Relaxed structures from a DFT study of these cases:
- Ni in place of one Rh atom in the top plane of the Rh(111) surface
- Ni in place of one Rh atom 2.2 Å below the Rh(111) surface
- Ni in place of one Rh atom 4.3 Å below the Rh(111) surface

They can include metastable forms, forms that only their symmetry keeps from distorting, and reference structures, such as a clean host or a free molecule. Many lattices were held, and may come from another functional. Learned potentials proposed many of the starting structures, and made any amorphous part.

A slab (1 Ni and 53 Rh atoms), relaxed in rev-vdW-DF2 with the first 18 atoms held:
54
Lattice="8.0755 0 0 -4.0377 6.9936 0 0 0 24.5" pbc="T T F"
Rh 1.346 0.777 5.5
Rh 4.038 0.777 5.5
Rh 6.73 0.777 5.5
Rh 0 3.108 5.5
Rh 2.692 3.108 5.5
Rh 5.384 3.108 5.5
Rh -1.346 5.439 5.5
Rh 1.346 5.439 5.5
Rh 4.038 5.439 5.5
Rh 0 0 7.698
Rh 2.692 0 7.698
Rh 5.384 0 7.698
Rh -1.346 2.331 7.698
Rh 1.346 2.331 7.698
Rh 4.038 2.331 7.698
Rh -2.692 4.662 7.698
Rh 0 4.662 7.698
Rh 2.692 4.662 7.698
Rh 0 1.554 9.875
Rh 2.692 1.554 9.875
Rh 5.384 1.554 9.888
Rh -1.346 3.885 9.875
Rh 1.346 3.885 9.877
Rh 4.038 3.885 9.875
Rh -2.692 6.216 9.877
Rh 0 6.216 9.875
Rh 2.692 6.216 9.875
Rh 1.346 0.777 12.085
Rh 4.037 0.776 12.09
Rh 6.731 0.776 12.09
Rh -0.002 3.107 12.086
Rh 2.694 3.107 12.086
Rh 5.384 3.109 12.089
Rh -1.345 5.439 12.085
Rh 1.346 5.442 12.086
Rh 4.037 5.439 12.085
Rh 5.384 0.002 14.273
Rh 1.346 2.331 14.268
Rh 4.04 2.331 14.273
Rh 6.728 2.331 14.273
Rh -2.692 4.674 14.27
Rh -0.001 4.663 14.268
Rh 2.693 4.663 14.268
Rh -4.027 6.988 14.27
Rh -1.356 6.988 14.27
Rh 0.006 1.547 16.418
Rh 2.685 1.547 16.418
Rh 5.384 1.555 16.428
Rh -1.349 3.895 16.418
Rh 1.346 3.886 16.43
Rh 4.04 3.894 16.418
Ni -2.692 6.217 16.356
Rh -0.01 6.215 16.418
Rh 2.701 6.215 16.418

A slab (1 Ni and 53 Rh atoms), relaxed in rev-vdW-DF2 with the first 18 atoms held:
54
Lattice="8.0755 0 0 -4.0377 6.9936 0 0 0 24.5" pbc="T T F"
Rh 1.346 0.777 5.5
Rh 4.038 0.777 5.5
Rh 6.73 0.777 5.5
Rh 0 3.108 5.5
Rh 2.692 3.108 5.5
Rh 5.384 3.108 5.5
Rh -1.346 5.439 5.5
Rh 1.346 5.439 5.5
Rh 4.038 5.439 5.5
Rh 0 0 7.698
Rh 2.692 0 7.698
Rh 5.384 0 7.698
Rh -1.346 2.331 7.698
Rh 1.346 2.331 7.698
Rh 4.038 2.331 7.698
Rh -2.692 4.662 7.698
Rh 0 4.662 7.698
Rh 2.692 4.662 7.698
Rh 0 1.554 9.875
Rh 2.692 1.555 9.876
Rh 5.383 1.555 9.876
Rh -1.351 3.883 9.877
Rh 1.351 3.883 9.877
Rh 4.038 3.885 9.876
Rh -2.692 6.217 9.875
Rh 0 6.222 9.877
Rh 2.692 6.217 9.875
Rh 1.349 0.779 12.084
Rh 4.038 0.782 12.09
Rh 6.727 0.779 12.084
Rh 0 3.11 12.083
Rh 2.697 3.106 12.09
Rh 5.379 3.106 12.09
Rh -1.344 5.439 12.083
Rh 1.345 5.439 12.083
Rh 4.038 5.436 12.084
Ni 4.038 2.331 14.227
Rh 0 0 14.271
Rh 2.696 0.007 14.261
Rh 5.379 0.007 14.261
Rh 1.355 2.331 14.261
Rh 6.721 2.331 14.261
Rh 0 4.662 14.254
Rh 2.696 4.655 14.261
Rh 5.379 4.655 14.261
Rh 0 1.556 16.414
Rh 2.715 1.567 16.378
Rh 5.361 1.567 16.378
Rh -1.346 3.885 16.41
Rh 1.346 3.885 16.41
Rh 4.038 3.859 16.378
Rh -2.69 6.215 16.414
Rh 0 6.217 16.41
Rh 2.69 6.216 16.414

A slab (1 Ni and 53 Rh atoms), relaxed in rev-vdW-DF2 with the first 18 atoms held:
54
Lattice="8.0755 0 0 -4.0377 6.9936 0 0 0 24.5" pbc="T T F"
Rh 1.346 0.777 5.5
Rh 4.038 0.777 5.5
Rh 6.73 0.777 5.5
Rh 0 3.108 5.5
Rh 2.692 3.108 5.5
Rh 5.384 3.108 5.5
Rh -1.346 5.439 5.5
Rh 1.346 5.439 5.5
Rh 4.038 5.439 5.5
Rh 0 0 7.698
Rh 2.692 0 7.698
Rh 5.384 0 7.698
Rh -1.346 2.331 7.698
Rh 1.346 2.331 7.698
Rh 4.038 2.331 7.698
Rh -2.692 4.662 7.698
Rh 0 4.662 7.698
Rh 2.692 4.662 7.698
Rh -0.002 1.553 9.872
Rh 2.692 1.552 9.872
Rh 5.386 1.553 9.872
Rh -1.346 3.893 9.882
Rh 1.345 3.886 9.872
Rh 4.039 3.886 9.872
Rh -2.685 6.213 9.882
Rh -0.006 6.213 9.882
Rh 2.692 6.219 9.872
Rh 1.35 0.771 12.076
Rh 4.034 0.771 12.076
Rh 6.73 0.777 12.076
Rh -0.004 3.115 12.076
Rh 2.692 3.108 12.082
Rh 5.387 3.115 12.076
Ni -1.346 5.439 12.07
Rh 1.339 5.439 12.076
Rh 4.045 5.439 12.076
Rh -2.678 4.67 14.244
Rh -0.013 4.67 14.244
Rh -1.345 6.978 14.244
Rh -1.345 2.333 14.256
Rh 1.345 2.331 14.255
Rh 4.039 2.331 14.255
Rh 2.692 4.663 14.255
Rh -4.035 6.993 14.256
Rh 1.345 6.993 14.256
Rh 0.001 1.554 16.41
Rh 2.692 1.552 16.4
Rh 5.383 1.555 16.41
Rh -1.346 3.888 16.411
Rh 1.343 3.887 16.4
Rh 4.041 3.886 16.401
Rh -2.69 6.215 16.411
Rh -0.002 6.215 16.411
Rh 2.692 6.216 16.41
